Relaxed structures from a DFT study of these cases:
- a 2-atom Ti cluster on W(110)
- a single Ti adatom on W(110)
- a 3-atom Ti cluster on W(110)
- a 4-atom Ti cluster on W(110)
- a 5-atom Ti cluster on W(110)
- a 6-atom Ti cluster on W(110)

They can include metastable forms and reference structures, such as a clean host or a free molecule. Learned potentials proposed many of the starting structures, and made any amorphous part.

A slab (Ti5W96), relaxed in PBEsol with the first 48 atoms held:
101
Lattice="10.9275 -7.7269 0 7.285 10.3025 0 0 0 25.1433" pbc="T T F"
W 7.285 -5.151 1.995
W 10.017 -5.151 1.995
W 3.643 -2.575 1.995
W 6.375 -2.575 1.995
W 9.106 -2.575 1.995
W 11.838 -2.575 1.995
W 0 0 1.995
W 2.732 0 1.995
W 5.464 0 1.995
W 8.195 0 1.995
W 10.927 0 1.995
W 13.659 0 1.995
W 1.821 2.575 1.995
W 4.553 2.575 1.995
W 7.285 2.575 1.995
W 10.017 2.575 1.995
W 12.749 2.575 1.995
W 15.481 2.575 1.995
W 3.643 5.151 1.995
W 6.375 5.151 1.995
W 9.106 5.151 1.995
W 11.838 5.151 1.995
W 5.464 7.727 1.995
W 8.195 7.727 1.995
W 9.106 -6.439 4.227
W 5.464 -3.863 4.227
W 8.195 -3.863 4.227
W 10.927 -3.863 4.227
W 1.821 -1.288 4.227
W 4.553 -1.288 4.227
W 7.285 -1.288 4.227
W 10.017 -1.288 4.227
W 12.749 -1.288 4.227
W 0.911 1.288 4.227
W 3.643 1.288 4.227
W 6.375 1.288 4.227
W 9.106 1.288 4.227
W 11.838 1.288 4.227
W 14.57 1.288 4.227
W 2.732 3.863 4.227
W 5.464 3.863 4.227
W 8.195 3.863 4.227
W 10.927 3.863 4.227
W 13.659 3.863 4.227
W 4.553 6.439 4.227
W 7.285 6.44 4.227
W 10.017 6.44 4.227
W 6.375 9.015 4.227
W 0.002 0.003 6.441
W 1.819 2.573 6.44
W 3.653 5.167 6.44
W 5.453 7.712 6.44
W 10.025 -5.157 6.458
W 6.374 -2.576 6.473
W 9.107 -2.573 6.465
W 11.84 -2.567 6.458
W 2.724 0.006 6.458
W 5.466 0.002 6.465
W 8.193 -0.003 6.464
W 10.921 0.002 6.462
W 13.646 0.009 6.464
W 4.56 2.58 6.458
W 7.289 2.57 6.462
W 10.017 2.576 6.457
W 12.745 2.582 6.462
W 15.473 2.571 6.458
W 6.387 5.142 6.464
W 9.113 5.15 6.462
W 14.568 5.15 6.465
W 11.84 5.155 6.464
W 8.194 7.719 6.458
W 10.926 7.724 6.465
W 5.472 -3.852 8.633
W 7.276 -1.299 8.633
W 10 -1.288 8.634
W 12.725 -1.265 8.614
W 6.379 1.271 8.634
W 9.105 1.286 8.611
W 11.825 1.297 8.616
W 14.541 1.302 8.614
W 5.493 3.849 8.614
W 2.769 3.917 8.576
W 8.209 3.854 8.616
W 10.928 3.865 8.611
W 13.654 3.88 8.634
W 4.553 6.439 8.584
W 7.308 6.416 8.614
W 10.034 6.44 8.634
W 6.337 8.962 8.576
W 8.202 -3.868 8.658
W 10.947 -3.847 8.669
W 4.547 -1.283 8.658
W 3.651 1.312 8.67
W 16.382 3.84 8.67
W 9.086 8.999 8.67
W 0.911 1.288 8.787
Ti 9.995 -5.135 10.696
Ti 2.754 -0.015 10.696
Ti 2.095 2.961 10.702
Ti 7.011 9.917 10.702
Ti 0.911 1.288 11.842

A slab (Ti6W96), relaxed in r2SCAN+rVV10 with the first 48 atoms held:
102
Lattice="10.9521 -7.7443 0 7.3014 10.3257 0 0 0 25.2" pbc="T T F"
W 7.301 -5.163 2
W 10.039 -5.163 2
W 3.651 -2.581 2
W 6.389 -2.581 2
W 9.127 -2.581 2
W 11.865 -2.581 2
W 0 0 2
W 2.738 0 2
W 5.476 0 2
W 8.214 0 2
W 10.952 0 2
W 13.69 0 2
W 1.825 2.581 2
W 4.563 2.581 2
W 7.301 2.581 2
W 10.039 2.581 2
W 12.778 2.581 2
W 15.516 2.581 2
W 3.651 5.163 2
W 6.389 5.163 2
W 9.127 5.163 2
W 11.865 5.163 2
W 5.476 7.744 2
W 8.214 7.744 2
W 9.127 -6.454 4.236
W 5.476 -3.872 4.236
W 8.214 -3.872 4.236
W 10.952 -3.872 4.236
W 1.825 -1.291 4.236
W 4.563 -1.291 4.236
W 7.301 -1.291 4.236
W 10.039 -1.291 4.236
W 12.778 -1.291 4.236
W 0.913 1.291 4.236
W 3.651 1.291 4.236
W 6.389 1.291 4.236
W 9.127 1.291 4.236
W 11.865 1.291 4.236
W 14.603 1.291 4.236
W 2.738 3.872 4.236
W 5.476 3.872 4.236
W 8.214 3.872 4.236
W 10.952 3.872 4.236
W 13.69 3.872 4.236
W 4.563 6.454 4.236
W 7.301 6.454 4.236
W 10.039 6.454 4.236
W 6.389 9.035 4.236
W 7.304 -5.151 6.474
W 10.046 -5.154 6.474
W 3.65 -2.582 6.48
W 6.382 -2.577 6.483
W 9.114 -2.584 6.472
W 11.856 -2.594 6.477
W 14.596 -2.583 6.463
W 0.011 0.006 6.474
W 2.745 -0.004 6.483
W 5.478 0.002 6.478
W 8.205 0 6.48
W 10.953 -0.007 6.463
W 13.687 -0.005 6.466
W 1.828 2.569 6.472
W 4.566 2.572 6.48
W 7.305 2.586 6.492
W 10.035 2.584 6.481
W 12.778 2.586 6.461
W 15.521 2.59 6.46
W 6.392 5.159 6.481
W 9.125 5.16 6.49
W 11.869 5.169 6.486
W 5.48 7.746 6.461
W 8.218 7.75 6.486
W 9.153 -6.416 8.637
W 8.194 -3.853 8.639
W 10.948 -3.877 8.649
W 4.563 -1.292 8.646
W 10.01 -1.311 8.633
W 0.938 1.279 8.639
W 2.729 3.838 8.633
W 7.281 -1.265 8.653
W 15.509 -1.296 8.662
W 3.681 1.28 8.653
W 6.402 1.31 8.651
W 9.134 1.29 8.7
W 11.862 1.282 8.662
W 14.612 1.304 8.676
W 17.359 1.327 8.698
W 5.474 3.879 8.7
W 8.219 3.879 8.668
W 10.962 3.884 8.69
W 13.718 3.901 8.698
W 10.034 6.446 8.652
W 7.309 6.467 8.69
W 12.757 6.456 8.653
W 9.136 9.017 8.654
W 12.752 -1.327 8.763
Ti 10.895 -0.001 10.686
Ti 15.526 2.598 10.74
Ti 3.671 5.108 10.687
Ti 12.647 2.628 10.752
Ti 5.564 7.639 10.752
Ti 13.784 0.133 10.858

A slab (Ti6W96, net moment 3.6 μB), relaxed in r2SCAN+rVV10 with the first 48 atoms held:
102
Lattice="10.9521 -7.7443 0 7.3014 10.3257 0 0 0 25.2" pbc="T T F"
W 7.301 -5.163 2
W 10.039 -5.163 2
W 3.651 -2.581 2
W 6.389 -2.581 2
W 9.127 -2.581 2
W 11.865 -2.581 2
W 0 0 2
W 2.738 0 2
W 5.476 0 2
W 8.214 0 2
W 10.952 0 2
W 13.69 0 2
W 1.825 2.581 2
W 4.563 2.581 2
W 7.301 2.581 2
W 10.039 2.581 2
W 12.778 2.581 2
W 15.516 2.581 2
W 3.651 5.163 2
W 6.389 5.163 2
W 9.127 5.163 2
W 11.865 5.163 2
W 5.476 7.744 2
W 8.214 7.744 2
W 9.127 -6.454 4.236
W 5.476 -3.872 4.236
W 8.214 -3.872 4.236
W 10.952 -3.872 4.236
W 1.825 -1.291 4.236
W 4.563 -1.291 4.236
W 7.301 -1.291 4.236
W 10.039 -1.291 4.236
W 12.778 -1.291 4.236
W 0.913 1.291 4.236
W 3.651 1.291 4.236
W 6.389 1.291 4.236
W 9.127 1.291 4.236
W 11.865 1.291 4.236
W 14.603 1.291 4.236
W 2.738 3.872 4.236
W 5.476 3.872 4.236
W 8.214 3.872 4.236
W 10.952 3.872 4.236
W 13.69 3.872 4.236
W 4.563 6.454 4.236
W 7.301 6.454 4.236
W 10.039 6.454 4.236
W 6.389 9.035 4.236
W 10.046 -5.173 6.476
W 6.391 -2.582 6.492
W 9.125 -2.584 6.481
W 11.862 -2.578 6.457
W 14.612 -2.565 6.466
W 0.007 0.004 6.458
W 2.736 0.001 6.476
W 5.479 0.002 6.486
W 8.212 -0.005 6.486
W 10.949 0.012 6.476
W 13.684 0.019 6.469
W 1.826 2.574 6.468
W 4.567 2.592 6.48
W 7.304 2.577 6.484
W 10.038 2.582 6.478
W 12.772 2.591 6.482
W 15.508 2.582 6.474
W 6.399 5.153 6.486
W 9.132 5.158 6.48
W 11.866 5.165 6.482
W 14.601 5.159 6.489
W 5.467 7.726 6.458
W 8.213 7.731 6.47
W 10.949 7.74 6.484
W 13.717 -3.786 8.64
W 12.779 -1.236 8.637
W 17.302 1.239 8.582
W 9.116 1.279 8.645
W 14.568 1.304 8.635
W 5.494 3.853 8.647
W 8.226 3.86 8.644
W 10.95 3.88 8.641
W 7.329 6.43 8.64
W 4.575 6.452 8.622
W 5.482 -3.86 8.656
W 8.216 -3.878 8.698
W 10.973 -3.868 8.68
W 4.555 -1.288 8.686
W 7.299 -1.303 8.666
W 10.04 -1.287 8.69
W 3.657 1.3 8.706
W 6.388 1.27 8.664
W 11.834 1.304 8.655
W 16.429 3.844 8.702
W 13.693 3.892 8.66
W 10.063 6.455 8.661
W 9.104 9.009 8.702
W 0.928 1.27 8.799
Ti 11.727 -2.458 10.716
Ti 7.023 9.916 10.725
Ti 10.027 -5.095 10.76
Ti 2.795 -0.113 10.775
Ti 2.23 2.785 10.763
Ti 0.897 1.235 12.081

A slab (Ti6W96, net moment 0.3 μB), relaxed in RPBE with the first 48 atoms held:
102
Lattice="11.0765 -7.8323 0 7.3843 10.443 0 0 0 25.4863" pbc="T T F"
W 7.384 -5.222 2.023
W 10.153 -5.222 2.023
W 3.692 -2.61 2.023
W 6.462 -2.61 2.023
W 9.231 -2.61 2.023
W 12 -2.61 2.023
W 0 0 2.023
W 2.769 0 2.023
W 5.538 0 2.023
W 8.307 0 2.023
W 11.076 0 2.023
W 13.846 0 2.023
W 1.846 2.61 2.023
W 4.615 2.61 2.023
W 7.384 2.61 2.023
W 10.153 2.61 2.023
W 12.923 2.61 2.023
W 15.692 2.61 2.023
W 3.693 5.222 2.023
W 6.462 5.222 2.023
W 9.231 5.222 2.023
W 12 5.222 2.023
W 5.538 7.832 2.023
W 8.307 7.832 2.023
W 9.231 -6.527 4.284
W 5.538 -3.916 4.284
W 8.307 -3.916 4.284
W 11.076 -3.916 4.284
W 1.846 -1.306 4.284
W 4.615 -1.306 4.284
W 7.384 -1.306 4.284
W 10.153 -1.306 4.284
W 12.923 -1.306 4.284
W 0.923 1.306 4.284
W 3.692 1.306 4.284
W 6.462 1.306 4.284
W 9.231 1.306 4.284
W 12 1.306 4.284
W 14.769 1.306 4.284
W 2.769 3.916 4.284
W 5.538 3.916 4.284
W 8.307 3.916 4.284
W 11.076 3.916 4.284
W 13.846 3.916 4.284
W 4.615 6.527 4.284
W 7.384 6.527 4.284
W 10.153 6.527 4.284
W 6.462 9.138 4.284
W 7.387 -5.207 6.546
W 10.16 -5.212 6.549
W 9.216 -2.612 6.547
W 11.987 -2.628 6.544
W 14.757 -2.609 6.537
W 0.012 0.007 6.546
W 11.082 -0.01 6.537
W 13.841 -0.006 6.539
W 1.85 2.597 6.547
W 12.925 2.615 6.532
W 15.7 2.622 6.531
W 5.541 7.837 6.532
W 6.453 -2.605 6.556
W 2.777 -0.005 6.556
W 5.54 0.002 6.55
W 8.299 0.002 6.555
W 4.62 2.603 6.555
W 7.388 2.617 6.564
W 10.148 2.611 6.556
W 6.463 5.216 6.556
W 9.228 5.219 6.564
W 12.004 5.227 6.558
W 8.311 7.838 6.558
W 11.075 7.83 6.553
W 9.255 -6.491 8.73
W 8.286 -3.894 8.726
W 11.073 -3.921 8.734
W 4.613 -1.308 8.736
W 7.361 -1.28 8.744
W 10.122 -1.324 8.73
W 0.951 1.293 8.726
W 3.724 1.292 8.744
W 6.475 1.324 8.741
W 2.762 3.88 8.73
W 10.145 6.516 8.743
W 12.901 6.53 8.744
W 9.24 9.119 8.744
W 9.24 1.302 8.794
W 11.998 1.306 8.753
W 14.779 1.32 8.767
W 5.532 3.924 8.794
W 8.308 3.917 8.757
W 11.084 3.925 8.784
W 13.867 3.945 8.796
W 4.616 6.526 8.753
W 7.39 6.537 8.784
W 6.481 9.168 8.796
W 12.901 -1.336 8.87
Ti 14.669 -2.574 10.79
Ti 11.145 -0.082 10.79
Ti 15.685 2.601 10.844
Ti 12.771 2.672 10.849
Ti 5.646 7.71 10.849
Ti 13.978 0.187 11.008

A slab (Ti6W96), relaxed in PBEsol with the first 48 atoms held:
102
Lattice="10.9275 -7.7269 0 7.285 10.3025 0 0 0 25.1433" pbc="T T F"
W 7.285 -5.151 1.995
W 10.017 -5.151 1.995
W 3.643 -2.575 1.995
W 6.375 -2.575 1.995
W 9.106 -2.575 1.995
W 11.838 -2.575 1.995
W 0 0 1.995
W 2.732 0 1.995
W 5.464 0 1.995
W 8.195 0 1.995
W 10.927 0 1.995
W 13.659 0 1.995
W 1.821 2.575 1.995
W 4.553 2.575 1.995
W 7.285 2.575 1.995
W 10.017 2.575 1.995
W 12.749 2.575 1.995
W 15.481 2.575 1.995
W 3.643 5.151 1.995
W 6.375 5.151 1.995
W 9.106 5.151 1.995
W 11.838 5.151 1.995
W 5.464 7.727 1.995
W 8.195 7.727 1.995
W 9.106 -6.439 4.227
W 5.464 -3.863 4.227
W 8.195 -3.863 4.227
W 10.927 -3.863 4.227
W 1.821 -1.288 4.227
W 4.553 -1.288 4.227
W 7.285 -1.288 4.227
W 10.017 -1.288 4.227
W 12.749 -1.288 4.227
W 0.911 1.288 4.227
W 3.643 1.288 4.227
W 6.375 1.288 4.227
W 9.106 1.288 4.227
W 11.838 1.288 4.227
W 14.57 1.288 4.227
W 2.732 3.863 4.227
W 5.464 3.863 4.227
W 8.195 3.863 4.227
W 10.927 3.863 4.227
W 13.659 3.863 4.227
W 4.553 6.439 4.227
W 7.285 6.44 4.227
W 10.017 6.44 4.227
W 6.375 9.015 4.227
W 14.56 -2.574 6.446
W 10.932 -0.009 6.446
W 13.655 -0.006 6.447
W 12.749 2.581 6.441
W 15.487 2.585 6.441
W 5.469 7.729 6.441
W 7.286 -5.138 6.457
W 10.023 -5.143 6.461
W 6.367 -2.57 6.465
W 9.092 -2.576 6.458
W 11.826 -2.593 6.454
W 0.012 0.005 6.457
W 2.74 -0.005 6.465
W 5.466 0.003 6.459
W 8.187 0.003 6.464
W 1.825 2.563 6.458
W 4.559 2.568 6.464
W 7.289 2.581 6.473
W 10.008 2.578 6.464
W 6.379 5.144 6.464
W 9.105 5.149 6.471
W 11.84 5.158 6.467
W 8.201 7.731 6.467
W 10.926 7.725 6.461
W 9.129 -6.407 8.613
W 10.923 -3.869 8.62
W 8.174 -3.84 8.612
W 4.553 -1.289 8.618
W 7.263 -1.263 8.629
W 9.985 -1.305 8.612
W 0.939 1.275 8.612
W 3.673 1.275 8.629
W 6.386 1.305 8.624
W 11.834 1.291 8.624
W 14.579 1.301 8.64
W 2.726 3.828 8.612
W 8.196 3.864 8.641
W 4.557 6.436 8.624
W 10.011 6.431 8.627
W 12.729 6.444 8.628
W 9.118 8.998 8.628
W 12.728 -1.317 8.742
W 9.114 1.285 8.676
W 5.458 3.869 8.676
W 10.931 3.876 8.664
W 13.679 3.892 8.672
W 7.295 6.446 8.664
W 6.394 9.043 8.672
Ti 14.475 -2.53 10.629
Ti 11.002 -0.074 10.629
Ti 12.615 2.619 10.682
Ti 15.471 2.562 10.682
Ti 5.549 7.615 10.682
Ti 13.785 0.178 10.826

A slab (Ti6W96, net moment 2.4 μB), relaxed in RPBE with the first 48 atoms held:
102
Lattice="11.0765 -7.8323 0 7.3843 10.443 0 0 0 25.4863" pbc="T T F"
W 7.384 -5.222 2.023
W 10.153 -5.222 2.023
W 3.692 -2.61 2.023
W 6.462 -2.61 2.023
W 9.231 -2.61 2.023
W 12 -2.61 2.023
W 0 0 2.023
W 2.769 0 2.023
W 5.538 0 2.023
W 8.307 0 2.023
W 11.076 0 2.023
W 13.846 0 2.023
W 1.846 2.61 2.023
W 4.615 2.61 2.023
W 7.384 2.61 2.023
W 10.153 2.61 2.023
W 12.923 2.61 2.023
W 15.692 2.61 2.023
W 3.693 5.222 2.023
W 6.462 5.222 2.023
W 9.231 5.222 2.023
W 12 5.222 2.023
W 5.538 7.832 2.023
W 8.307 7.832 2.023
W 9.231 -6.527 4.284
W 5.538 -3.916 4.284
W 8.307 -3.916 4.284
W 11.076 -3.916 4.284
W 1.846 -1.306 4.284
W 4.615 -1.306 4.284
W 7.384 -1.306 4.284
W 10.153 -1.306 4.284
W 12.923 -1.306 4.284
W 0.923 1.306 4.284
W 3.692 1.306 4.284
W 6.462 1.306 4.284
W 9.231 1.306 4.284
W 12 1.306 4.284
W 14.769 1.306 4.284
W 2.769 3.916 4.284
W 5.538 3.916 4.284
W 8.307 3.916 4.284
W 11.076 3.916 4.284
W 13.846 3.916 4.284
W 4.615 6.527 4.284
W 7.384 6.527 4.284
W 10.153 6.527 4.284
W 6.462 9.138 4.284
W 11.998 -2.608 6.527
W 14.778 -2.592 6.538
W 0.006 0.002 6.531
W 11.073 0.013 6.547
W 13.839 0.021 6.539
W 1.847 2.604 6.541
W 10.151 2.611 6.55
W 15.686 2.612 6.549
W 5.527 7.813 6.528
W 8.305 7.819 6.543
W 10.162 -5.234 6.551
W 6.464 -2.61 6.565
W 9.229 -2.615 6.555
W 2.765 0.004 6.55
W 5.541 0.003 6.56
W 8.308 -0.007 6.561
W 4.616 2.623 6.553
W 7.386 2.605 6.557
W 12.918 2.62 6.554
W 6.472 5.211 6.558
W 9.236 5.218 6.554
W 12.001 5.225 6.555
W 14.769 5.218 6.562
W 11.073 7.83 6.558
W 5.543 -3.903 8.745
W 13.873 -3.829 8.741
W 12.927 -1.251 8.729
W 9.223 1.292 8.736
W 11.967 1.322 8.744
W 14.733 1.317 8.723
W 17.498 1.253 8.679
W 5.557 3.899 8.737
W 8.321 3.904 8.736
W 11.074 3.925 8.732
W 4.629 6.526 8.712
W 7.412 6.502 8.729
W 8.307 -3.925 8.784
W 11.096 -3.91 8.773
W 4.608 -1.301 8.779
W 7.383 -1.318 8.756
W 10.161 -1.304 8.794
W 3.698 1.312 8.8
W 6.462 1.287 8.752
W 13.849 3.934 8.751
W 16.614 3.889 8.801
W 10.174 6.527 8.751
W 9.209 9.113 8.799
W 0.938 1.285 8.9
Ti 11.882 -2.491 10.803
Ti 10.18 -5.147 10.884
Ti 2.795 -0.093 10.89
Ti 2.255 2.809 10.893
Ti 7.139 10.009 10.851
Ti 11.941 -6.575 12.227

A slab (Ti6W96), relaxed in PBEsol with the first 48 atoms held:
102
Lattice="10.9275 -7.7269 0 7.285 10.3025 0 0 0 25.1433" pbc="T T F"
W 7.285 -5.151 1.995
W 10.017 -5.151 1.995
W 3.643 -2.575 1.995
W 6.375 -2.575 1.995
W 9.106 -2.575 1.995
W 11.838 -2.575 1.995
W 0 0 1.995
W 2.732 0 1.995
W 5.464 0 1.995
W 8.195 0 1.995
W 10.927 0 1.995
W 13.659 0 1.995
W 1.821 2.575 1.995
W 4.553 2.575 1.995
W 7.285 2.575 1.995
W 10.017 2.575 1.995
W 12.749 2.575 1.995
W 15.481 2.575 1.995
W 3.643 5.151 1.995
W 6.375 5.151 1.995
W 9.106 5.151 1.995
W 11.838 5.151 1.995
W 5.464 7.727 1.995
W 8.195 7.727 1.995
W 9.106 -6.439 4.227
W 5.464 -3.863 4.227
W 8.195 -3.863 4.227
W 10.927 -3.863 4.227
W 1.821 -1.288 4.227
W 4.553 -1.288 4.227
W 7.285 -1.288 4.227
W 10.017 -1.288 4.227
W 12.749 -1.288 4.227
W 0.911 1.288 4.227
W 3.643 1.288 4.227
W 6.375 1.288 4.227
W 9.106 1.288 4.227
W 11.838 1.288 4.227
W 14.57 1.288 4.227
W 2.732 3.863 4.227
W 5.464 3.863 4.227
W 8.195 3.863 4.227
W 10.927 3.863 4.227
W 13.659 3.863 4.227
W 4.553 6.439 4.227
W 7.285 6.44 4.227
W 10.017 6.44 4.227
W 6.375 9.015 4.227
W 11.836 -2.575 6.436
W 0.003 0.001 6.441
W 1.826 2.57 6.449
W 3.652 5.166 6.449
W 5.454 7.71 6.439
W 10.027 -5.163 6.461
W 6.376 -2.575 6.473
W 9.1 -2.577 6.46
W 2.727 0.005 6.458
W 5.468 0.001 6.465
W 8.196 -0.007 6.47
W 10.923 0.014 6.453
W 13.653 0.02 6.45
W 4.554 2.586 6.465
W 7.286 2.57 6.465
W 10.014 2.576 6.457
W 12.744 2.585 6.465
W 15.476 2.577 6.463
W 6.384 5.141 6.468
W 9.112 5.149 6.463
W 14.567 5.149 6.468
W 11.839 5.155 6.462
W 8.193 7.717 6.457
W 10.926 7.725 6.464
W 5.465 -3.852 8.627
W 10.943 -3.854 8.634
W 13.686 -3.779 8.638
W 7.283 -1.296 8.64
W 12.757 -1.235 8.601
W 6.379 1.271 8.635
W 9.101 1.279 8.619
W 11.806 1.307 8.626
W 14.534 1.298 8.609
W 5.487 3.847 8.623
W 8.209 3.85 8.62
W 10.923 3.87 8.614
W 13.657 3.879 8.635
W 4.572 6.437 8.598
W 7.312 6.413 8.614
W 10.037 6.437 8.633
W 6.333 8.958 8.58
W 8.191 -3.867 8.661
W 4.549 -1.284 8.656
W 10.024 -1.288 8.68
W 3.654 1.299 8.664
W 16.382 3.837 8.668
W 9.086 8.989 8.668
W 0.924 1.274 8.787
Ti 11.728 -2.454 10.614
Ti 10.031 -5.07 10.696
Ti 2.747 -0.061 10.698
Ti 7.021 9.892 10.704
Ti 2.222 2.795 10.754
Ti 11.739 -6.513 11.854
